Relaxed surfaces of FeCo4Ni7 (P-1)

Miller indices refer to the conventional cell with roughly a = 4.3 Å, b = 5.0 Å, c = 6.5 Å, alpha = 79.0°, beta = 72.0°, gamma = 90.0°. A slab's termination, or an adsorbate's site, needn't be the most stable one. Unless it was free, the lattice is the bulk crystal's, which may come from another functional.

A (001) slab (8 Co, 2 Fe and 14 Ni atoms, net moment 29.2 μB), relaxed in RPBE with the first 12 atoms held:
24
Lattice="4.3316 0 0 0.0057 5.0717 0 0 0 24.4163" pbc="T T F"
Fe 2.06 1.244 5.838
Ni 2.04 3.771 5.847
Ni 4.218 2.54 5.858
Ni 4.227 5.024 5.865
Ni 0.586 1.249 7.878
Co 2.756 2.518 7.879
Co 0.594 3.782 7.877
Ni 2.742 5.053 7.882
Co 3.402 1.228 9.92
Ni 1.249 2.505 9.922
Ni 3.429 3.776 9.931
Co 1.249 5.043 9.925
Ni 1.954 1.226 11.989
Fe 4.11 2.503 11.987
Ni 1.934 3.778 11.984
Ni 4.112 5.037 11.986
Ni 0.459 1.233 14.049
Ni 2.635 2.505 14.052
Co 0.477 3.78 14.072
Co 2.64 5.033 14.06
Co 3.307 1.217 16.031
Co 1.14 2.513 16.041
Ni 3.316 3.771 16.074
Ni 1.161 5.031 16.082

A (001) slab with CO added as an adsorbate (1 C, 16 Co, 4 Fe, 28 Ni and 1 O atoms, net moment 57.1 μB), relaxed in RPBE with the first 24 atoms held:
50
Lattice="-4.3259 5.0717 0 -4.3372 -5.0717 0 0 0 24.4163" pbc="T T F"
Ni -6.628 -1.301 5.847
Ni -2.297 -1.301 5.847
Fe -6.604 1.244 5.838
Fe -2.272 1.244 5.838
Ni -4.451 -2.532 5.858
Ni -4.442 -0.048 5.865
Ni -0.11 -0.048 5.865
Ni -4.446 2.54 5.858
Ni -3.751 -3.823 7.878
Co -5.912 -2.554 7.879
Co -3.743 -1.29 7.877
Ni -5.926 -0.019 7.882
Ni -1.595 -0.019 7.882
Ni -3.745 1.249 7.878
Co -5.907 2.518 7.879
Co -3.737 3.782 7.877
Co -5.267 -3.844 9.92
Ni -3.088 -2.567 9.922
Ni -5.24 -1.295 9.931
Co -7.42 -0.028 9.925
Co -3.089 -0.028 9.925
Co -5.261 1.228 9.92
Ni -3.082 2.505 9.922
Ni -5.234 3.776 9.931
Fe -4.555 -2.569 11.982
Ni -6.736 -1.293 11.985
Ni -2.4 -1.295 11.984
Ni -4.554 -0.037 11.982
Ni -0.224 -0.036 11.982
Ni -6.706 1.225 11.99
Ni -2.375 1.224 11.989
Fe -4.554 2.501 11.988
Ni -3.864 -3.841 14.043
Ni -6.021 -2.57 14.041
Co -6.027 -0.04 14.045
Ni -3.871 1.232 14.046
Ni -6.027 2.497 14.043
Co -3.85 -1.293 14.064
Co -1.688 -0.042 14.052
Co -3.857 3.772 14.067
Co -5.353 -3.863 16.009
Ni -5.337 -1.295 16.049
Co -3.144 2.502 16.029
Co -3.214 -2.57 16.102
Ni -7.505 -0.063 16.062
Ni -3.185 -0.028 16.065
Co -5.337 1.214 16.087
Ni -5.334 3.759 16.127
C -6.072 2.466 17.438
O -6.073 2.476 18.632

A (001) slab with CO added as an adsorbate (1 C, 16 Co, 4 Fe, 28 Ni and 1 O atoms, net moment 57.1 μB), relaxed in RPBE with the first 24 atoms held:
50
Lattice="-4.3259 5.0717 0 -4.3372 -5.0717 0 0 0 24.4163" pbc="T T F"
Ni -5.353 -1.301 5.842
Ni -7.509 -0.041 5.835
Ni -3.177 -0.041 5.835
Ni -5.348 3.77 5.842
Co -5.363 -3.855 5.885
Co -3.199 -2.559 5.875
Co -5.357 1.217 5.885
Co -3.193 2.513 5.875
Co -3.862 -1.292 7.844
Co -3.856 3.78 7.844
Ni -3.879 -3.839 7.868
Ni -6.035 -2.567 7.864
Co -6.03 -0.039 7.857
Co -1.698 -0.039 7.857
Ni -3.873 1.232 7.868
Ni -6.029 2.505 7.864
Fe -4.56 -2.57 9.93
Ni -6.736 -1.295 9.931
Ni -2.404 -1.295 9.931
Ni -4.558 -0.034 9.93
Ni -0.226 -0.034 9.93
Ni -6.711 1.227 9.928
Ni -2.379 1.227 9.928
Fe -4.555 2.502 9.93
Co -5.269 -3.84 11.995
Ni -3.09 -2.567 11.996
Ni -5.245 -1.294 11.98
Co -7.423 -0.027 11.993
Co -3.093 -0.032 11.993
Co -5.263 1.226 11.995
Ni -3.086 2.504 11.996
Ni -5.233 3.778 11.978
Ni -3.762 -3.81 14.041
Co -5.928 -2.555 14.032
Co -3.747 -1.287 14.026
Ni -5.939 -0.022 14.034
Ni -1.601 -0.018 14.025
Ni -3.758 1.24 14.037
Co -5.911 2.514 14.031
Co -3.743 3.782 14.035
Ni -2.272 -1.296 16.047
Ni -0.101 -0.046 16.041
Ni -4.435 2.541 16.048
Ni -4.449 -2.529 16.124
Ni -6.613 -1.295 16.15
Ni -4.45 -0.047 16.118
Fe -2.275 1.23 16.051
Fe -6.607 1.267 16.059
C -5.141 -1.294 17.49
O -5.139 -1.285 18.68
